Relaxed surfaces of Ga2GeMgN4 (I-4)

Miller indices refer to the conventional cell with roughly a = 4.5 Å, c = 9.1 Å. A slab's termination, or an adsorbate's site, needn't be the most stable one. Unless it was free, the lattice is the bulk crystal's, which may come from another functional.

A (102) slab (14 Ga, 7 Ge, 7 Mg and 28 N atoms), relaxed in r2SCAN with the first 24 atoms held:
56
Lattice="4.5019 0 0 0 12.792 0 0 0 24.0625" pbc="T T F"
Ge 0 0.058 10.405
N 1.043 1.618 10.358
Ga 0 3.256 10.405
Ga 0 6.454 10.405
N 1.208 8.006 10.366
Mg 0 9.652 10.405
N 1.131 11.353 10.39
N 1.12 4.841 10.507
N 3.459 0.026 11.964
Mg 2.251 1.672 12.004
N 3.382 3.373 11.989
Ge 2.251 4.87 12.004
N 3.294 6.429 11.957
Ga 2.251 8.068 12.004
Ga 2.251 11.266 12.004
N 3.371 9.653 12.106
Ga 0 0.088 13.603
Ga 0 3.286 13.603
N 1.208 4.837 13.563
Mg 0 6.484 13.603
N 1.131 8.184 13.588
Ge 0 9.682 13.603
N 1.043 11.241 13.556
N 1.12 1.673 13.705
N 0.932 4.808 7.124
Mg 0.092 0.051 7.2
N 1.151 1.752 7.177
N 1.135 11.192 7.164
N 1.154 8.001 7.294
Ga 0.166 6.442 7.426
Ga 0.229 9.651 7.438
Ge 0.219 3.219 7.46
Mg 2.255 4.844 8.739
N 3.287 9.593 8.734
Ga 2.219 11.258 8.724
Ga 2.247 1.602 8.783
N 3.412 3.189 8.77
N 3.357 6.542 8.796
Ge 2.265 8.052 8.791
N 3.374 0.032 8.872
N 3.362 0.21 15.193
Ge 2.238 1.711 15.245
N 3.304 3.262 15.193
Ga 2.24 4.856 15.246
Ga 2.266 8.114 15.201
N 3.432 9.631 15.158
N 3.324 6.493 15.321
Mg 2.253 11.303 15.302
Ge 0.213 6.519 16.519
Ga 0.228 0.113 16.59
Ga 0.173 9.719 16.62
N 1.245 1.659 16.782
Mg 0.09 3.263 16.793
N 1.048 4.999 16.769
N 1.067 8.075 16.775
N 0.995 11.283 16.94

A (100) slab (10 Ga, 5 Ge, 5 Mg and 20 N atoms), relaxed in r2SCAN:
40
Lattice="4.5019 0 0 0 9.0865 0 0 0 25.7394" pbc="T T F"
N 2.703 1.949 7.388
N 1.866 2.818 7.424
Mg 0.034 2.28 8.321
Ge 1.951 8.894 8.289
Ga 2.508 4.728 8.357
Ga 4.281 6.643 8.372
N 3.373 8.077 9.343
N 1.049 5.566 9.442
N 1.133 1.053 9.518
N 3.442 3.461 9.594
Ga 2.249 2.25 10.593
Ge 0.037 4.521 10.648
Mg 2.234 6.83 10.581
Ga 4.465 9.084 10.625
N 3.277 1.068 11.741
N 1.162 3.459 11.678
N 3.464 5.627 11.732
N 1.116 8.003 11.822
Mg 0 2.257 12.87
Ga 2.251 4.554 12.87
Ga 0 6.816 12.87
Ge 2.251 9.074 12.87
N 3.386 8.003 13.918
N 1.225 1.068 13.998
N 1.038 5.627 14.008
N 3.34 3.459 14.061
Ga 2.253 2.25 15.147
Ge 4.465 4.521 15.092
Ga 0.037 9.084 15.114
Mg 2.268 6.83 15.158
N 1.06 3.461 16.145
N 3.369 1.053 16.221
N 3.453 5.566 16.298
N 1.129 8.077 16.397
Mg 4.468 2.28 17.419
Ga 1.994 4.728 17.383
Ga 0.221 6.643 17.368
Ge 2.551 8.894 17.45
N 2.636 2.818 18.316
N 1.798 1.949 18.352

A (110) slab (8 Ga, 4 Ge, 4 Mg and 16 N atoms), relaxed in r2SCAN with the first 16 atoms held:
32
Lattice="5.5475 0 0 -1.8941 5.2141 0 0 0 25.5781" pbc="T T F"
N 1.824 0.732 10.343
Ga 0 0 10.405
Ge 1.827 2.607 10.405
N 3.589 3.25 10.467
N 0.911 3.173 11.943
Mg 2.774 0 11.997
Ga -0.947 2.607 11.997
N 4.703 0.667 12.051
N 3.651 3.339 13.527
Ge 0 0 13.589
Ga 1.827 2.607 13.589
N 1.762 0.643 13.651
N 4.632 0.566 15.126
Ga 2.774 0 15.18
Mg -0.947 2.607 15.18
N 0.982 3.274 15.235
N 3.601 3.354 7.056
N 1.744 0.655 7.218
Ga 1.988 2.51 7.421
Ge -1.802 5.11 7.365
N 4.608 0.594 8.736
Mg -0.945 2.618 8.757
N 0.963 3.282 8.847
Ga 0.877 5.21 8.795
N 1.821 0.73 16.725
Ge 1.817 2.612 16.825
Ga 3.647 5.207 16.844
N 3.575 3.26 16.861
Ga -0.783 2.436 18.121
N 0.88 3.202 18.267
N 4.646 0.646 18.378
Mg 0.926 5.165 18.359

A (103) slab (20 Ga, 10 Ge, 10 Mg and 40 N atoms), relaxed in r2SCAN with the first 30 atoms held:
80
Lattice="8.4445 0 0 2.4001 8.6781 0 0 0 26.8851" pbc="T T F"
N 9.091 3.33 11.341
N 10.291 7.669 11.341
Ga 2.489 3.983 11.558
Ga 3.689 8.322 11.558
N 3.64 2.411 11.824
N 4.84 6.75 11.824
Mg 5.511 3.147 12.186
Mg 6.711 7.486 12.186
N 6.819 1.612 12.505
N 8.019 5.951 12.505
Ge 8.533 2.311 12.814
Ge 9.733 6.65 12.814
N 1.293 0.896 13.074
N 2.493 5.235 13.074
Ga 3.111 1.475 13.443
Ga 4.311 5.814 13.443
N 5.491 4.326 13.854
N 6.691 8.665 13.854
Ga 6.133 0.639 14.071
Ga 7.333 4.978 14.071
N 8.485 3.407 14.337
N 9.685 7.746 14.337
Mg 1.911 4.142 14.699
Mg 3.111 8.482 14.699
N 3.219 2.607 15.018
N 4.419 6.946 15.018
Ge 4.933 3.307 15.327
Ge 6.133 7.646 15.327
N 6.137 1.891 15.587
N 7.337 6.23 15.587
Mg 5.278 1.814 7.119
N 6.706 3.477 7.446
N 7.999 8.512 7.435
Ge 8.222 4.303 7.93
N 1.274 3.302 7.978
N 2.481 7.662 8.046
Ge 7.212 0.155 8.113
Ga 2.937 3.734 8.632
Ga 4.175 7.995 8.65
N 4.244 2.375 8.8
N 5.441 6.661 8.774
Ga 7.224 7.359 8.858
Ga 6.069 3.044 9.209
N 8.346 5.726 9.161
N 7.242 1.453 9.43
Mg 0.684 2.143 9.639
Mg 1.803 6.442 9.596
N 2 0.648 9.977
N 3.189 5.003 9.989
Ge 3.721 1.291 10.302
Ge 4.922 5.698 10.283
N 7.296 8.551 10.518
N 6.098 4.294 10.619
Ga 7.927 4.844 10.946
Ga 6.69 0.451 11.006
Ga 7.957 2.429 15.929
Ga 9.15 6.858 16.016
N 1.905 5.369 16.311
N 0.678 0.952 16.36
Ga 2.496 1.58 16.589
Ga 3.704 6.042 16.64
N 3.702 0.076 16.836
N 4.868 4.475 16.804
Mg 6.745 5.151 17.301
Mg 5.56 0.731 17.383
N 8.068 3.625 17.404
Ge 1.351 4.312 17.738
N 9.343 7.894 17.694
Ge 2.62 8.673 18.014
N 2.547 2.87 18.056
N 3.782 7.247 18.146
Ga 4.361 3.321 18.222
Ga 5.597 7.587 18.326
Ga 7.327 2.46 18.82
N 5.537 2.135 18.898
N 6.838 6.417 18.92
Ga 8.675 6.522 19.023
N 8.627 1.241 19.384
N 9.61 4.931 19.441
Mg 1.457 2.764 19.789
